Relaxed structures from a DFT study of CH3N(CH)CHCH(O)N(CH3)CH3 adsorbed on Co(0001)

They can include metastable forms and reference structures, such as a clean host or a free molecule. Learned potentials proposed many of the starting structures, and made any amorphous part.

A slab (C6Co64H12N2O, net moment 102.8 μB), relaxed in rev-vdW-DF2 with the first 32 atoms held:
85
Lattice="9.913 0 0 -4.9565 8.5849 0 0 0 22.5" pbc="T T F"
Co 0 1.431 6
Co 2.478 1.431 6
Co 4.957 1.431 6
Co 7.435 1.431 6
Co -1.239 3.577 6
Co 1.239 3.577 6
Co 3.717 3.577 6
Co 6.196 3.577 6
Co -2.478 5.723 6
Co 0 5.723 6
Co 2.478 5.723 6
Co 4.957 5.723 6
Co -3.717 7.87 6
Co -1.239 7.87 6
Co 1.239 7.87 6
Co 3.717 7.87 6
Co 1.239 0.715 8.001
Co 3.717 0.715 8.001
Co 6.196 0.715 8.001
Co 8.674 0.715 8.001
Co 0 2.862 8.001
Co 2.478 2.862 8.001
Co 4.957 2.862 8.001
Co 7.435 2.862 8.001
Co -1.239 5.008 8.001
Co 1.239 5.008 8.001
Co 3.717 5.008 8.001
Co 6.196 5.008 8.001
Co -2.478 7.154 8.001
Co 0 7.154 8.001
Co 2.478 7.154 8.001
Co 4.957 7.154 8.001
Co 0.004 1.441 10.036
Co 2.485 1.436 10.027
Co 4.96 1.426 10.025
Co 7.439 1.436 10.04
Co -1.223 3.583 10.043
Co 6.206 3.574 10.034
Co -2.48 5.72 10.015
Co 0.007 5.707 10.026
Co 4.939 5.711 10.048
Co -3.713 7.864 10.021
Co -1.238 7.86 10.027
Co 1.239 7.865 10.023
Co 3.72 7.867 10.021
Co 1.256 3.569 10.083
Co 3.711 3.59 10.069
Co 2.487 5.701 10.058
Co 1.243 0.683 11.949
Co 4.988 2.845 11.947
Co 6.193 5.032 11.94
Co 2.463 7.171 11.948
Co 3.742 0.673 11.953
Co 6.206 0.708 11.968
Co 8.673 0.682 11.959
Co 2.519 2.793 12.041
Co 7.442 2.839 12.005
Co 1.217 5.023 12.029
Co -1.263 5.072 12.018
Co -2.477 7.146 11.971
Co 0.003 7.148 11.96
Co 4.965 7.168 11.954
Co 0.008 2.818 12.058
Co 3.714 5.039 12.106
C -1.202 3.783 13.389
O 2.71 2.748 13.926
H 7.847 3.347 13.962
N 0.018 3.461 14.017
C 1.064 4.506 13.956
N 3.518 4.947 14.246
H 2.372 6.74 14.4
H 4.939 3.392 14.502
C 2.394 3.956 14.492
H 0.7 5.381 14.524
H 5.59 5.063 14.649
H 4.103 6.901 14.783
C 4.742 4.403 14.884
C 3.227 6.247 14.889
H -0.834 1.826 15.014
H 0.936 1.986 15.21
C -0.011 2.536 15.167
H 2.35 3.837 15.607
H 4.611 4.35 15.983
H 3.006 6.104 15.966
H -0.169 3.104 16.1

A slab (C6Co64H12N2O, net moment 102.5 μB), relaxed in rev-vdW-DF2 with the first 32 atoms held:
85
Lattice="9.913 0 0 -4.9565 8.5849 0 0 0 22.5" pbc="T T F"
Co 0 1.431 6
Co 2.478 1.431 6
Co 4.957 1.431 6
Co 7.435 1.431 6
Co -1.239 3.577 6
Co 1.239 3.577 6
Co 3.717 3.577 6
Co 6.196 3.577 6
Co -2.478 5.723 6
Co 0 5.723 6
Co 2.478 5.723 6
Co 4.957 5.723 6
Co -3.717 7.87 6
Co -1.239 7.87 6
Co 1.239 7.87 6
Co 3.717 7.87 6
Co 1.239 0.715 8.001
Co 3.717 0.715 8.001
Co 6.196 0.715 8.001
Co 8.674 0.715 8.001
Co 0 2.862 8.001
Co 2.478 2.862 8.001
Co 4.957 2.862 8.001
Co 7.435 2.862 8.001
Co -1.239 5.008 8.001
Co 1.239 5.008 8.001
Co 3.717 5.008 8.001
Co 6.196 5.008 8.001
Co -2.478 7.154 8.001
Co 0 7.154 8.001
Co 2.478 7.154 8.001
Co 4.957 7.154 8.001
Co 0.001 1.441 10.047
Co 2.482 1.431 10.037
Co 4.964 1.436 10.018
Co 7.44 1.429 10.019
Co -1.221 3.585 10.046
Co 3.725 3.583 10.004
Co 6.203 3.577 10.03
Co -2.47 5.716 10.033
Co 2.475 5.714 10.015
Co 4.958 5.729 10.033
Co -3.718 7.876 10.036
Co -1.216 7.853 10.044
Co 1.224 7.852 10.045
Co 3.722 7.87 10.02
Co 1.245 3.578 10.063
Co -0.003 5.721 10.098
Co 3.748 0.716 11.938
Co 6.204 0.728 11.947
Co 2.499 7.142 11.937
Co -2.504 7.165 11.944
Co 1.231 0.713 12.002
Co 8.648 0.695 11.957
Co 2.538 2.837 12.025
Co 7.416 2.838 11.957
Co 4.95 2.855 11.969
Co -1.314 5.013 12.041
Co 1.26 4.999 12.031
Co 3.708 4.994 11.956
Co 6.148 5.004 11.96
Co 4.942 7.157 11.973
Co -0.025 2.851 12.059
Co 0.028 7.175 12.113
C 1.413 2.283 13.423
O -1.442 5.179 13.929
H 1.458 1.33 14.011
N 0.514 3.187 14.024
C 0.899 4.612 13.958
N 0.072 6.964 14.253
H 2.198 6.85 14.39
H 1.845 4.731 14.516
C -0.235 5.496 14.495
H -1.979 7.428 14.529
H 4.107 0.237 14.661
H 1.488 8.435 14.78
C 1.352 7.35 14.885
C -1 7.759 14.9
H -0.492 1.639 15.017
C -0.293 2.709 15.164
H -1.244 3.253 15.186
H -0.315 5.396 15.61
H 1.345 7.086 15.962
H -0.967 7.621 15.999
H 0.26 2.866 16.106

A slab (C6Co64H12N2O, net moment 103.2 μB), relaxed in rev-vdW-DF2 with the first 32 atoms held:
85
Lattice="9.913 0 0 -4.9565 8.5849 0 0 0 22.5" pbc="T T F"
Co 0 1.431 6
Co 2.478 1.431 6
Co 4.957 1.431 6
Co 7.435 1.431 6
Co -1.239 3.577 6
Co 1.239 3.577 6
Co 3.717 3.577 6
Co 6.196 3.577 6
Co -2.478 5.723 6
Co 0 5.723 6
Co 2.478 5.723 6
Co 4.957 5.723 6
Co -3.717 7.87 6
Co -1.239 7.87 6
Co 1.239 7.87 6
Co 3.717 7.87 6
Co 1.239 0.715 8.001
Co 3.717 0.715 8.001
Co 6.196 0.715 8.001
Co 8.674 0.715 8.001
Co 0 2.862 8.001
Co 2.478 2.862 8.001
Co 4.957 2.862 8.001
Co 7.435 2.862 8.001
Co -1.239 5.008 8.001
Co 1.239 5.008 8.001
Co 3.717 5.008 8.001
Co 6.196 5.008 8.001
Co -2.478 7.154 8.001
Co 0 7.154 8.001
Co 2.478 7.154 8.001
Co 4.957 7.154 8.001
Co 2.461 1.416 10.034
Co 4.963 1.426 10.018
Co 7.439 1.428 10.02
Co -1.23 3.574 10.019
Co 3.734 3.593 10.015
Co 6.21 3.582 10.024
Co -2.48 5.73 10.022
Co 4.954 5.726 10.037
Co -1.233 7.859 10.028
Co 1.244 7.86 10.04
Co 3.714 7.856 10.036
Co 0.019 1.428 10.061
Co 1.25 3.58 10.063
Co 0.017 5.711 10.052
Co 2.463 5.701 10.069
Co -3.715 7.894 10.058
Co 3.75 0.695 11.94
Co 8.651 0.703 11.944
Co 2.614 2.847 11.932
Co 5.008 2.839 11.943
Co -1.291 5.037 11.948
Co 6.205 0.7 11.966
Co -0.044 2.871 11.98
Co 7.429 2.853 11.951
Co 6.208 5.013 11.963
Co 2.488 7.139 12.011
Co -2.478 7.164 11.972
Co -0.015 7.157 11.969
Co 4.988 7.182 11.962
Co 1.249 0.772 12.141
Co 3.784 5.014 12.061
Co 1.145 4.972 12.213
C 2.448 5.64 13.426
O 0.494 3.592 13.707
C 2.878 3.239 13.867
H 2.42 6.579 14.038
N 3.223 4.652 14.057
N 1.239 1.4 14.297
H 3.666 2.669 14.378
C 1.483 2.892 14.399
H 3.244 0.698 14.518
H -0.857 1.705 14.464
H 9.62 0.043 14.806
C -0.066 1.109 14.939
C 2.273 0.635 15.028
H -2.978 8.162 15.038
H 4.953 4.362 15.21
C 4.05 4.989 15.222
H 4.355 6.041 15.152
H 1.39 3.155 15.485
H -0.026 1.35 16.02
H 2.367 0.998 16.072
H 3.49 4.816 16.157
